Relaxed structures from a DFT study of these cases:
- Hf(NO3)4 adsorbed on a full inhibitor layer of (dimethylamino)trimethylsilane (bound by SiMe3(NMe2) + H* → SiC3H9* + C2H7N; 2.8 per nm²) on amorphous SiO2 with 4.1 OH per nm²
- the reaction O-[C3H9Si]* + Hf(NO3)4 → O-Hf(NO3)3* + [C3H9Si]NO3 at a full inhibitor layer of (dimethylamino)trimethylsilane (bound by SiMe3(NMe2) + H* → SiC3H9* + C2H7N; 2.8 per nm²) on amorphous SiO2 with 4.1 OH per nm²
- the reaction O-H* + Hf(NO3)4 → O-Hf(NO3)3* + HNO3 at a full inhibitor layer of (dimethylamino)trimethylsilane (bound by SiMe3(NMe2) + H* → SiC3H9* + C2H7N; 2.8 per nm²) on amorphous SiO2 with 4.1 OH per nm²
- Hf(NO3)4 adsorbed on a full inhibitor layer of (dimethylamino)trimethylsilane (bound by SiMe3(NMe2) + H* → SiC3H9* + C2H7N; 2.8 per nm²), less one molecule per cell, on amorphous SiO2 with 4.1 OH per nm²
- the reaction O-H* + Hf(NO3)4 → O-Hf(NO3)3* + HNO3 at a full inhibitor layer of (dimethylamino)trimethylsilane (bound by SiMe3(NMe2) + H* → SiC3H9* + C2H7N; 2.8 per nm²), less one molecule per cell, on amorphous SiO2 with 4.1 OH per nm²
- the reaction O-[C3H9Si]* + Hf(NO3)4 → O-Hf(NO3)3* + [C3H9Si]NO3 at a full inhibitor layer of (dimethylamino)trimethylsilane (bound by SiMe3(NMe2) + H* → SiC3H9* + C2H7N; 2.8 per nm²), less one molecule per cell, on amorphous SiO2 with 4.1 OH per nm²

They can include metastable forms and reference structures, such as a clean host or a free molecule. Learned potentials proposed many of the starting structures, and made any amorphous part.

A slab (C9H36HfN4O72Si32), relaxed in r2SCAN+rVV10 with the first 34 atoms held:
154
Lattice="12.0481 0 0 -0.1842 12.0409 0 0 0 30" pbc="T T F"
H 6.495 8.504 6
H 1.397 2.37 6.221
H 5.891 4.253 6.189
H 11.44 11.547 6.235
O 0.269 11.591 6.618
O 0.771 2.226 6.933
O 8.161 3.645 7.092
H 10.633 4.226 7.212
Si 6.606 3.958 7.436
Si 6.571 8.685 7.449
Si 0.771 0.764 7.654
O 7.192 10.182 7.744
H 2.94 4.14 7.884
Si 9.444 3.98 8.027
O 5.941 2.668 8.148
O 7.549 7.546 8.092
O 5.076 8.57 8.086
O 2.237 0.405 8.21
O 6.488 5.182 8.481
O 9.145 0.083 8.704
O 11.695 0.874 8.784
O 9.067 5.368 8.81
O 3.884 10.753 8.875
O 9.703 2.679 8.951
Si 7.654 6.183 8.968
Si 7.948 10.878 9.001
Si 3.326 0.06 9.346
Si 10.2 1.178 9.301
Si 4.285 9.267 9.312
O 8.806 9.659 9.647
O 2.968 8.441 9.835
O 6.863 11.426 10.101
O 5.329 9.28 10.562
O 2.308 11.819 10.685
Si 3.013 4.312 9.327
O 3.027 5.906 9.467
O 4.469 1.165 9.662
Si 5.355 2.519 9.656
O 4.374 3.747 9.987
O 1.796 3.632 10.152
O 7.31 6.452 10.522
Si 2.843 7.027 10.584
O 6.545 2.648 10.752
O 10.339 1.103 10.907
Si 9.213 9.485 11.21
O 1.394 6.774 11.283
O 10.696 10.034 11.46
O 11.749 3.279 11.557
O 4.119 7.048 11.601
O 9.052 3.198 11.725
Si 1.316 3.338 11.673
O 9.015 7.97 11.724
Si 7.12 11.487 11.718
Si 10.457 2.381 11.911
Si 4.974 8.409 11.923
Si 7.61 2.478 11.954
Si 7.68 7.076 11.956
Si 2.008 0.321 12.124
O 7.903 0.894 12.062
O 8.208 10.376 12.089
O 2.012 1.956 12.199
O 0.299 11.917 12.332
O 6.409 7.948 12.531
O 1.711 4.592 12.66
Si 1.176 6.131 12.767
Si 11.393 10.698 12.762
O 5.925 11.225 12.779
O 4.005 9.276 12.876
O 7.995 5.941 13.059
O 0.282 9.485 13.291
O 2.739 11.639 13.253
O 10.69 1.896 13.422
O 7.091 2.912 13.425
O 11.726 6.081 13.432
O 1.905 7.256 13.692
O 10.295 11.33 13.786
Si 3.381 10.315 13.952
Si 1.148 8.573 14.305
Si 5.951 11.357 14.426
Si 10.202 0.762 14.471
H 4.287 3.358 14.521
Si 8.346 6.085 14.642
H 5.103 4.918 14.702
O 9.663 7.041 14.744
O 6.089 0.89 14.767
O 8.665 1.178 14.812
Si 7.264 1.989 14.766
H 1.392 2.148 14.751
Si 11.215 6.69 14.859
O 2.304 9.525 14.878
H 6.493 7.3 14.958
O 4.543 10.768 14.954
O 7.157 10.594 15.147
C 4.541 4.147 15.235
O 0.023 7.98 15.315
O 8.855 4.742 15.393
O 7.085 6.709 15.433
H 0.542 3.461 15.56
H 3.602 4.595 15.568
C 1.147 2.569 15.73
O 11.015 0.805 15.831
H 8.18 4.131 15.769
O 7.014 2.954 16.045
H 1.881 11.738 16.011
O 11.49 5.648 16.14
H 2.081 2.883 16.192
H 10.789 4.974 16.214
H 9.419 8.775 16.302
H 10.058 10.423 16.289
O 1.904 6.501 16.557
Si 0.291 1.25 16.727
Si 5.509 3.468 16.675
H 4.406 1.227 16.762
O 3.985 7.112 16.829
C 9.353 9.751 16.779
Si 7.625 10.409 16.76
C 1.258 11.848 16.898
H 0.725 10.91 17.059
H 6.481 8.243 17.204
H 8.574 0.674 17.342
N 2.919 6.844 17.286
H 6.822 0.522 17.542
C 4.606 2.044 17.457
H 5.392 9.61 17.467
H 6.356 5.626 17.578
C 6.421 9.262 17.587
C 7.774 0.002 17.655
H 3.645 2.413 17.83
H 9.672 9.635 17.818
H 1.928 11.993 17.75
O 0.536 8.529 17.915
C 5.892 4.724 17.976
O 1.434 4.343 18.148
Hf 0.459 6.328 18.197
O 10.386 7.068 18.225
H 5.142 1.646 18.322
C 11.643 1.707 18.385
H 10.992 2.581 18.356
H 4.969 5.022 18.482
O 2.636 6.856 18.534
N 9.883 5.948 18.6
H 11.045 0.86 18.736
H 6.552 4.299 18.734
O 10.778 5.016 18.692
H 6.632 9.219 18.659
H 7.722 11.845 18.723
O 8.73 5.777 18.83
H 0.377 1.874 19.126
N 0.391 8.785 19.172
N 1.572 4.271 19.434
O 0.307 9.883 19.619
O 0.344 7.712 19.887
O 2.137 3.38 19.984
O 1.047 5.274 20.037

A slab (C9H36O60Si32), relaxed in r2SCAN+rVV10 with the first 34 atoms held:
137
Lattice="12.0481 0 0 -0.1842 12.0409 0 0 0 27.5" pbc="T T F"
H 6.495 8.504 6
H 1.397 2.37 6.221
H 5.891 4.253 6.189
H 11.44 11.547 6.235
O 0.269 11.591 6.618
O 0.771 2.226 6.933
O 8.161 3.645 7.092
H 10.633 4.226 7.212
Si 6.606 3.958 7.436
Si 6.571 8.685 7.449
Si 0.771 0.764 7.654
O 7.192 10.182 7.743
H 2.94 4.14 7.884
Si 9.444 3.98 8.027
O 5.941 2.668 8.148
O 7.549 7.546 8.092
O 5.076 8.57 8.086
O 2.237 0.405 8.21
O 6.488 5.182 8.481
O 9.145 0.083 8.704
O 11.695 0.874 8.784
O 9.067 5.368 8.81
O 3.884 10.753 8.875
O 9.703 2.679 8.951
Si 7.654 6.183 8.968
Si 7.948 10.878 9
Si 3.326 0.06 9.347
Si 10.2 1.178 9.301
Si 4.285 9.267 9.312
O 8.806 9.659 9.647
O 2.968 8.441 9.835
O 6.863 11.426 10.101
O 5.329 9.28 10.562
O 2.308 11.819 10.685
Si 3.013 4.302 9.327
O 3.04 5.898 9.452
O 4.472 1.161 9.661
Si 5.356 2.515 9.656
O 4.373 3.74 9.991
O 1.796 3.616 10.149
O 7.289 6.453 10.516
Si 2.86 7.019 10.569
O 6.542 2.638 10.758
O 10.337 1.099 10.907
Si 9.212 9.479 11.212
O 1.414 6.775 11.26
O 10.693 10.013 11.501
O 11.738 3.276 11.556
O 4.138 7.038 11.584
O 9.042 3.186 11.745
Si 1.306 3.326 11.669
O 9.007 7.962 11.703
Si 7.114 11.476 11.719
Si 10.451 2.374 11.916
Si 7.671 7.079 11.943
Si 4.971 8.406 11.919
Si 7.601 2.463 11.965
Si 1.994 0.294 12.13
O 7.899 0.88 12.072
O 8.204 10.368 12.091
O 1.97 1.929 12.201
O 0.31 11.832 12.373
O 6.41 7.963 12.531
O 1.717 4.583 12.642
Si 1.185 6.13 12.737
Si 11.379 10.639 12.827
O 5.916 11.215 12.782
O 3.991 9.258 12.877
O 7.985 5.952 13.047
O 11.727 6.134 13.334
O 2.741 11.624 13.256
O 10.69 1.878 13.424
O 7.07 2.877 13.44
O 0.183 9.395 13.417
O 1.946 7.223 13.685
O 10.299 11.316 13.847
Si 3.353 10.287 13.955
Si 1.134 8.482 14.363
Si 5.928 11.325 14.427
Si 10.21 0.762 14.493
Si 8.352 6.161 14.621
H 4.247 3.521 14.665
O 9.713 7.038 14.718
O 6.085 0.852 14.804
O 8.665 1.151 14.828
Si 7.259 1.952 14.776
H 5.202 5.005 14.778
H 6.633 7.552 14.821
H 1.885 1.808 14.932
Si 11.244 6.541 14.86
O 2.27 9.505 14.882
O 4.52 10.74 14.956
O 7.122 10.534 15.147
H 0.806 3.194 15.178
C 4.611 4.289 15.353
O 8.724 4.791 15.387
O 7.116 6.912 15.356
O 0.134 7.761 15.415
C 1.371 2.409 15.686
H 8.046 4.162 15.713
H 3.737 4.819 15.742
O 11.025 0.861 15.856
H 10.568 4.78 15.927
O 11.389 5.295 15.877
O 7.027 2.918 16.058
H 2.137 2.902 16.287
H 9.267 8.596 16.367
H 9.964 10.215 16.356
H 1.338 11.288 16.55
Si 5.611 3.556 16.739
Si 0.266 1.373 16.761
C 9.225 9.574 16.842
Si 7.531 10.317 16.767
H 4.402 1.392 16.932
H 6.174 8.257 17.113
H 8.558 0.555 17.349
C 0.964 11.897 17.376
H 6.801 0.465 17.531
H 6.731 5.643 17.468
H 5.244 9.716 17.486
C 4.675 2.203 17.61
C 6.229 9.249 17.561
C 7.549 11.954 17.661
H 11.13 3.269 17.834
H 9.524 9.458 17.888
H 2.006 0.127 17.998
H 3.753 2.617 18.028
C 6.193 4.829 17.956
H 0.301 11.269 17.977
C 11.623 2.358 18.181
H 5.248 1.786 18.44
H 5.341 5.268 18.48
H 6.456 9.12 18.623
H 10.894 1.769 18.743
H 6.849 4.379 18.705
H 7.663 11.76 18.732
H 0.366 2.658 18.872

A slab (C9H36O60Si32), relaxed in r2SCAN+rVV10 with the first 34 atoms held:
137
Lattice="12.0481 0 0 -0.1842 12.0409 0 0 0 27.5" pbc="T T F"
H 6.495 8.504 6
H 1.397 2.37 6.221
H 5.891 4.253 6.189
H 11.44 11.547 6.235
O 0.269 11.591 6.618
O 0.771 2.226 6.933
O 8.161 3.645 7.092
H 10.633 4.226 7.212
Si 6.606 3.958 7.436
Si 6.571 8.685 7.449
Si 0.771 0.764 7.654
O 7.192 10.182 7.743
H 2.94 4.14 7.884
Si 9.444 3.98 8.027
O 5.941 2.668 8.148
O 7.549 7.546 8.092
O 5.076 8.57 8.086
O 2.237 0.405 8.21
O 6.488 5.182 8.481
O 9.145 0.083 8.704
O 11.695 0.874 8.784
O 9.067 5.368 8.81
O 3.884 10.753 8.875
O 9.703 2.679 8.951
Si 7.654 6.183 8.968
Si 7.948 10.878 9
Si 3.326 0.06 9.347
Si 10.2 1.178 9.301
Si 4.285 9.267 9.312
O 8.806 9.659 9.647
O 2.968 8.441 9.835
O 6.863 11.426 10.101
O 5.329 9.28 10.562
O 2.308 11.819 10.685
Si 3.013 4.303 9.327
O 3.042 5.898 9.452
O 4.472 1.16 9.661
Si 5.356 2.515 9.656
O 4.373 3.74 9.991
O 1.795 3.617 10.148
O 7.289 6.452 10.516
Si 2.86 7.019 10.569
O 6.542 2.639 10.758
O 10.337 1.1 10.907
Si 9.212 9.48 11.212
O 1.413 6.774 11.258
O 10.693 10.014 11.502
O 11.738 3.276 11.555
O 4.138 7.038 11.584
O 9.041 3.187 11.744
Si 1.306 3.326 11.668
O 9.007 7.962 11.703
Si 7.114 11.476 11.719
Si 10.451 2.374 11.916
Si 7.671 7.078 11.943
Si 4.971 8.406 11.919
Si 7.601 2.464 11.964
Si 1.994 0.294 12.13
O 7.898 0.881 12.071
O 8.203 10.369 12.091
O 1.971 1.929 12.2
O 0.31 11.832 12.374
O 6.41 7.963 12.53
O 1.717 4.583 12.641
Si 1.185 6.13 12.736
Si 11.378 10.641 12.828
O 5.916 11.215 12.782
O 3.991 9.258 12.877
O 7.986 5.952 13.046
O 11.728 6.133 13.335
O 2.742 11.624 13.256
O 10.689 1.879 13.424
O 7.069 2.878 13.439
O 0.181 9.396 13.42
O 1.945 7.223 13.685
O 10.297 11.318 13.847
Si 3.353 10.288 13.955
Si 1.133 8.482 14.363
Si 5.928 11.325 14.427
Si 10.209 0.764 14.493
Si 8.351 6.163 14.621
H 4.249 3.535 14.653
O 9.714 7.038 14.718
O 6.084 0.853 14.803
O 8.663 1.154 14.829
Si 7.257 1.954 14.776
H 5.209 5.015 14.77
H 6.633 7.556 14.814
H 1.892 1.814 14.931
Si 11.244 6.54 14.86
O 2.27 9.505 14.882
O 4.519 10.74 14.956
O 7.122 10.535 15.147
H 0.791 3.187 15.153
C 4.614 4.3 15.343
O 8.721 4.795 15.391
O 7.115 6.919 15.351
O 0.137 7.758 15.416
C 1.365 2.418 15.674
H 8.042 4.165 15.713
H 3.741 4.833 15.731
O 11.025 0.863 15.856
H 10.565 4.781 15.928
O 11.387 5.293 15.876
O 7.023 2.92 16.057
H 2.121 2.93 16.273
H 9.296 8.635 16.324
H 9.972 10.262 16.383
H 1.34 11.297 16.544
Si 5.605 3.562 16.732
Si 0.267 1.381 16.756
C 9.235 9.594 16.836
Si 7.534 10.32 16.766
H 4.387 1.402 16.916
H 6.216 8.237 17.132
H 8.531 0.57 17.346
C 0.972 11.909 17.371
H 6.777 0.452 17.542
H 6.739 5.639 17.471
H 5.25 9.684 17.461
C 4.662 2.211 17.596
C 6.243 9.239 17.561
C 7.535 11.956 17.663
H 11.139 3.28 17.832
H 9.524 9.442 17.88
H 2.02 0.143 17.983
H 3.74 2.627 18.013
C 6.186 4.831 17.954
H 0.316 11.282 17.981
C 11.628 2.367 18.177
H 5.231 1.79 18.427
H 5.331 5.28 18.465
H 6.455 9.138 18.629
H 10.899 1.781 18.741
H 6.827 4.377 18.713
H 7.661 11.761 18.733
H 0.374 2.664 18.866

A slab (C9H36HfN4O72Si32), relaxed in r2SCAN+rVV10 with the first 34 atoms held:
154
Lattice="12.0481 0 0 -0.1842 12.0409 0 0 0 30" pbc="T T F"
H 6.495 8.504 6
H 1.397 2.37 6.221
H 5.891 4.253 6.189
H 11.44 11.547 6.235
O 0.269 11.591 6.618
O 0.771 2.226 6.933
O 8.161 3.645 7.092
H 10.633 4.226 7.212
Si 6.606 3.958 7.436
Si 6.571 8.685 7.449
Si 0.771 0.764 7.654
O 7.192 10.182 7.744
H 2.94 4.14 7.884
Si 9.444 3.98 8.027
O 5.941 2.668 8.148
O 7.549 7.546 8.092
O 5.076 8.57 8.086
O 2.237 0.405 8.21
O 6.488 5.182 8.481
O 9.145 0.083 8.704
O 11.695 0.874 8.784
O 9.067 5.368 8.81
O 3.884 10.753 8.875
O 9.703 2.679 8.951
Si 7.654 6.183 8.968
Si 7.948 10.878 9.001
Si 3.326 0.06 9.346
Si 10.2 1.178 9.301
Si 4.285 9.267 9.312
O 8.806 9.659 9.647
O 2.968 8.441 9.835
O 6.863 11.426 10.101
O 5.329 9.28 10.562
O 2.308 11.819 10.685
Si 3.022 4.303 9.329
O 3.034 5.9 9.464
O 4.469 1.164 9.662
Si 5.363 2.514 9.661
O 4.385 3.745 9.99
O 1.809 3.612 10.154
O 7.295 6.465 10.512
Si 2.849 7.022 10.578
O 6.548 2.626 10.767
O 10.369 1.116 10.907
Si 9.224 9.48 11.202
O 1.402 6.756 11.28
O 10.708 10.029 11.459
O 11.749 3.319 11.567
O 4.123 7.047 11.6
O 9.052 3.187 11.742
Si 1.319 3.338 11.676
O 9.031 7.963 11.7
Si 7.127 11.472 11.72
Si 10.47 2.393 11.917
Si 7.685 7.089 11.938
Si 4.977 8.408 11.924
Si 7.616 2.453 11.972
Si 2.021 0.302 12.137
O 7.929 0.87 12.064
O 8.21 10.356 12.083
O 1.956 1.932 12.21
O 0.365 11.78 12.423
O 6.415 7.953 12.527
O 1.773 4.586 12.65
Si 1.228 6.122 12.774
Si 11.349 10.646 12.81
O 5.939 11.208 12.79
O 4.001 9.271 12.878
O 8.031 5.953 13.018
O 2.829 11.684 13.237
O 10.732 1.887 13.416
O 7.098 2.854 13.45
O 11.818 6.018 13.501
O 0.042 9.352 13.461
O 1.926 7.323 13.644
O 10.243 11.33 13.775
Si 3.398 10.335 13.94
Si 1.128 8.565 14.337
Si 5.978 11.305 14.44
Si 10.25 0.762 14.477
H 4.428 2.836 14.535
H 5.026 4.499 14.482
Si 8.417 6.05 14.592
O 6.159 0.826 14.819
Si 7.311 1.951 14.802
O 9.764 6.973 14.754
O 2.238 9.61 14.827
O 8.73 1.178 14.861
H 6.533 7.225 14.93
Si 11.284 6.522 14.954
O 4.557 10.736 14.965
C 4.544 3.754 15.119
O 7.165 10.497 15.143
O 8.853 4.632 15.206
H 1.683 2.303 15.253
H 3.544 4.114 15.353
O 7.208 6.74 15.413
O 0.218 7.797 15.494
H 0.431 3.493 15.64
O 4.151 6.834 15.604
H 8.194 4.108 15.706
O 11.156 0.737 15.779
O 2.21 5.884 15.964
C 1.086 2.731 16.065
O 7.061 2.897 16.092
N 3.119 6.768 16.196
O 11.534 5.595 16.253
H 9.34 8.615 16.308
H 10.008 10.249 16.347
H 1.744 11.747 16.63
H 1.789 3.226 16.74
Si 5.532 3.4 16.656
C 9.285 9.576 16.816
Si 7.57 10.271 16.765
Si 0.131 1.379 16.914
H 4.519 1.152 17.04
H 10.372 5.319 17.1
O 2.77 7.593 17.118
H 6.282 8.161 17.1
H 6.299 5.689 17.241
H 8.503 0.543 17.341
C 1.29 0.04 17.453
Hf 0.793 6.659 17.518
C 6.31 9.153 17.55
H 5.308 9.584 17.486
H 6.764 0.359 17.588
C 4.713 2.047 17.634
C 7.542 11.895 17.674
C 5.855 4.845 17.767
O 9.581 5.303 17.791
H 0.561 11.214 17.825
H 9.593 9.437 17.856
H 3.75 2.424 17.994
H 10.383 2.703 18.002
O 0.55 8.784 17.959
H 4.923 5.176 18.232
H 1.942 0.391 18.257
C 11.101 1.942 18.317
O 10.739 7.095 18.391
H 5.292 1.767 18.517
O 2.291 5.315 18.492
H 6.532 4.55 18.573
N 9.72 6.376 18.557
H 6.549 9.026 18.61
H 10.534 1.086 18.692
H 7.708 11.697 18.737
O 0.215 4.976 18.844
N 1.42 4.594 19.1
H 11.677 2.344 19.151
N 0.842 8.694 19.22
O 8.862 6.62 19.343
O 1.15 7.495 19.558
O 1.69 3.675 19.806
O 0.819 9.618 19.965

A slab (C9H35HfN3O69Si32), relaxed in r2SCAN+rVV10 with the first 34 atoms held:
149
Lattice="12.0481 0 0 -0.1842 12.0409 0 0 0 30" pbc="T T F"
H 6.495 8.504 6
H 1.397 2.37 6.221
H 5.891 4.253 6.189
H 11.44 11.547 6.235
O 0.269 11.591 6.618
O 0.771 2.226 6.933
O 8.161 3.645 7.092
H 10.633 4.226 7.212
Si 6.606 3.958 7.436
Si 6.571 8.685 7.449
Si 0.771 0.764 7.654
O 7.192 10.182 7.744
H 2.94 4.14 7.884
Si 9.444 3.98 8.027
O 5.941 2.668 8.148
O 7.549 7.546 8.092
O 5.076 8.57 8.086
O 2.237 0.405 8.21
O 6.488 5.182 8.481
O 9.145 0.083 8.704
O 11.695 0.874 8.784
O 9.067 5.368 8.81
O 3.884 10.753 8.875
O 9.703 2.679 8.951
Si 7.654 6.183 8.968
Si 7.948 10.878 9.001
Si 3.326 0.06 9.346
Si 10.2 1.178 9.301
Si 4.285 9.267 9.312
O 8.806 9.659 9.647
O 2.968 8.441 9.835
O 6.863 11.426 10.101
O 5.329 9.28 10.562
O 2.308 11.819 10.685
Si 3.023 4.304 9.327
O 3.055 5.901 9.449
O 4.471 1.161 9.662
Si 5.362 2.512 9.659
O 4.381 3.739 9.992
O 1.804 3.625 10.152
O 7.312 6.449 10.523
Si 2.856 7.018 10.566
O 6.549 2.626 10.761
O 10.365 1.114 10.908
O 1.399 6.746 11.244
Si 9.218 9.481 11.204
O 10.701 10.034 11.465
O 11.746 3.316 11.565
O 4.123 7.043 11.595
O 9.05 3.19 11.734
Si 1.315 3.342 11.672
O 9.031 7.965 11.704
Si 7.122 11.474 11.718
Si 10.466 2.394 11.916
Si 4.977 8.403 11.922
Si 7.615 2.458 11.966
Si 7.694 7.079 11.953
Si 2.013 0.304 12.133
O 7.92 0.874 12.07
O 8.202 10.357 12.084
O 1.951 1.934 12.201
O 0.356 11.782 12.425
O 6.415 7.947 12.525
O 1.758 4.594 12.646
Si 1.211 6.133 12.742
Si 11.335 10.654 12.817
O 5.92 11.211 12.772
O 4 9.267 12.876
O 8.048 5.976 13.066
O 2.82 11.681 13.232
O 10.716 1.897 13.422
O 7.097 2.875 13.44
O 11.793 6.055 13.446
O 0.013 9.364 13.49
O 1.912 7.341 13.602
O 10.225 11.345 13.774
Si 3.387 10.33 13.932
Si 1.116 8.563 14.332
H 4.461 2.758 14.423
H 4.967 4.452 14.395
Si 5.955 11.317 14.419
Si 10.218 0.772 14.477
Si 8.404 6.122 14.653
O 6.13 0.84 14.786
Si 7.282 1.965 14.788
O 9.797 6.97 14.804
H 6.609 7.445 14.84
O 2.229 9.607 14.821
O 8.7 1.194 14.857
Si 11.307 6.479 14.946
C 4.501 3.678 15.011
O 4.541 10.742 14.958
O 7.144 10.515 15.122
H 3.474 3.978 15.201
H 0.791 3.164 15.289
H 1.909 1.793 15.4
O 8.753 4.729 15.358
O 7.207 6.925 15.385
O 4.231 6.905 15.468
O 0.25 7.77 15.502
O 11.099 0.737 15.798
H 8.067 4.163 15.764
O 2.366 5.81 15.802
C 1.267 2.464 15.98
O 6.999 2.898 16.08
O 11.687 5.483 16.146
N 3.213 6.742 16.063
H 9.334 8.661 16.343
H 9.963 10.319 16.345
H 1.918 3.041 16.639
Si 5.449 3.39 16.584
Si 7.533 10.306 16.748
C 9.251 9.637 16.816
Si -0.009 1.499 16.928
O 2.814 7.502 17.028
H 4.46 1.149 17.055
H 6.168 5.721 17.06
H 6.253 8.199 17.117
H 8.454 0.583 17.311
Hf 0.892 6.449 17.349
H 1.178 11.523 17.324
H 10.524 3.411 17.352
H 5.263 9.626 17.447
C 6.265 9.201 17.542
H 6.716 0.397 17.569
C 4.656 2.064 17.619
C 5.74 4.895 17.627
C 7.496 11.935 17.651
C 0.774 0.16 17.95
C 10.921 2.583 17.945
H 9.526 9.535 17.868
H 3.7 2.44 17.993
H 4.806 5.235 18.083
O 11.052 7.372 18.125
H 10.078 1.998 18.32
O 2.196 4.934 18.259
H 6.426 4.65 18.443
H 5.264 1.814 18.492
H -0.165 11.607 18.471
O 0.905 8.256 18.566
H 6.484 9.108 18.609
H 1.446 0.575 18.705
H 7.667 11.736 18.713
H 11.424 3 18.82
N 11.672 8.272 18.792
O 0.371 5.443 19.247
N 1.422 4.699 19.273
O 11.154 9.04 19.537
O 1.65 3.883 20.102

A slab (C9H36HfN4O72Si32), relaxed in r2SCAN+rVV10 with the first 34 atoms held:
154
Lattice="12.0481 0 0 -0.1842 12.0409 0 0 0 30" pbc="T T F"
H 6.495 8.504 6
H 1.397 2.37 6.221
H 5.891 4.253 6.189
H 11.44 11.547 6.235
O 0.269 11.591 6.618
O 0.771 2.226 6.933
O 8.161 3.645 7.092
H 10.633 4.226 7.212
Si 6.606 3.958 7.436
Si 6.571 8.685 7.449
Si 0.771 0.764 7.654
O 7.192 10.182 7.744
H 2.94 4.14 7.884
Si 9.444 3.98 8.027
O 5.941 2.668 8.148
O 7.549 7.546 8.092
O 5.076 8.57 8.086
O 2.237 0.405 8.21
O 6.488 5.182 8.481
O 9.145 0.083 8.704
O 11.695 0.874 8.784
O 9.067 5.368 8.81
O 3.884 10.753 8.875
O 9.703 2.679 8.951
Si 7.654 6.183 8.968
Si 7.948 10.878 9.001
Si 3.326 0.06 9.346
Si 10.2 1.178 9.301
Si 4.285 9.267 9.312
O 8.806 9.659 9.647
O 2.968 8.441 9.835
O 6.863 11.426 10.101
O 5.329 9.28 10.562
O 2.308 11.819 10.685
Si 3.008 4.298 9.329
O 3.013 5.893 9.465
O 4.469 1.164 9.66
Si 5.359 2.516 9.665
O 4.373 3.744 9.988
O 1.792 3.605 10.152
O 7.31 6.472 10.511
Si 2.853 7.024 10.575
O 6.516 2.629 10.805
O 10.338 1.09 10.902
Si 9.184 9.492 11.221
O 1.405 6.792 11.279
O 10.656 10.056 11.495
O 11.724 3.267 11.56
O 4.132 7.033 11.588
O 9.032 3.164 11.737
Si 1.289 3.313 11.666
O 9.027 7.975 11.732
Si 7.09 11.492 11.716
Si 10.44 2.354 11.926
Si 4.997 8.385 11.921
Si 7.597 2.45 12.002
Si 7.703 7.066 11.953
Si 1.995 0.296 12.122
O 7.922 0.872 12.08
O 8.146 10.354 12.098
O 1.973 1.931 12.214
O 0.307 11.846 12.35
O 6.426 7.919 12.524
O 1.688 4.577 12.645
Si 1.155 6.121 12.736
O 5.839 11.327 12.736
Si 11.401 10.638 12.801
O 4.031 9.232 12.904
O 8.078 5.89 12.969
O 2.738 11.593 13.225
O 11.693 6.127 13.342
O 0.244 9.379 13.301
O 10.726 1.801 13.403
O 7.104 2.842 13.505
O 1.91 7.183 13.726
Si 3.363 10.278 13.946
O 10.383 11.257 13.911
Si 1.119 8.494 14.329
O 9.446 4.134 14.384
Si 8.628 5.539 14.447
Si 5.905 11.377 14.385
Si 10.283 0.72 14.518
H 3.158 4.116 14.598
H 4.84 4.648 14.629
Si 7.372 1.93 14.849
O 6.155 0.864 14.891
O 8.732 1.05 14.853
Si 11.277 6.501 14.887
O 9.674 6.708 14.945
O 2.268 9.493 14.864
O 7.117 10.496 14.939
O 4.505 10.789 14.948
H 2.054 0.867 14.989
H 10.149 4.021 15.036
C 4.066 4.131 15.204
H 4.377 3.097 15.366
O 0.029 7.853 15.361
O 7.366 5.46 15.453
H 6.533 7.76 15.475
H 7.122 4.537 15.634
H 1.71 2.459 15.658
O 11.755 5.249 15.82
H 3.877 7.286 15.78
O 11.133 0.927 15.854
C 1.874 1.409 15.917
H 9.743 9.333 15.908
O 7.248 2.851 16.177
H 2.275 6.813 16.353
H 0.192 10.328 16.438
H 2.79 1.337 16.51
C 6.652 8.161 16.482
Si 7.398 9.856 16.45
C 3.342 6.804 16.597
C 9.226 9.84 16.724
Si 0.403 0.738 16.835
Si 3.765 5.022 16.786
H 11.503 5.275 16.755
H 9.62 10.856 16.798
H 5.668 8.203 16.948
H 7.276 7.459 17.035
C 0.434 10.984 17.274
O 9.282 4.178 17.353
O 5.42 4.804 17.477
H 3.469 7.383 17.51
H 1.467 10.783 17.57
H 5.425 10.824 17.582
H 6.748 11.965 17.568
H 1.634 4.359 17.718
H 9.476 9.323 17.656
C 6.508 10.911 17.701
O 8.946 1.446 17.886
C 2.671 4.212 18.031
O 5.579 1.9 18.102
Hf 7.489 3.049 18.126
H 2.836 3.14 18.113
H 11.828 10.704 18.103
H 11.991 2.778 18.168
C 0.139 1.728 18.387
N 5.983 5.601 18.388
N 9.829 4.344 18.499
O 10.856 4.96 18.643
O 7.16 5.26 18.635
H 6.759 10.622 18.725
O 5.403 6.509 18.885
N 8.729 0.882 19.035
H 11.367 1.333 18.985
H 1.039 1.689 19.009
H 2.78 4.664 19.02
N 5.175 2.312 19.255
O 9.146 11.973 19.42
O 9.191 3.794 19.455
O 7.795 1.466 19.685
O 5.926 3.239 19.739
O 4.203 1.893 19.804
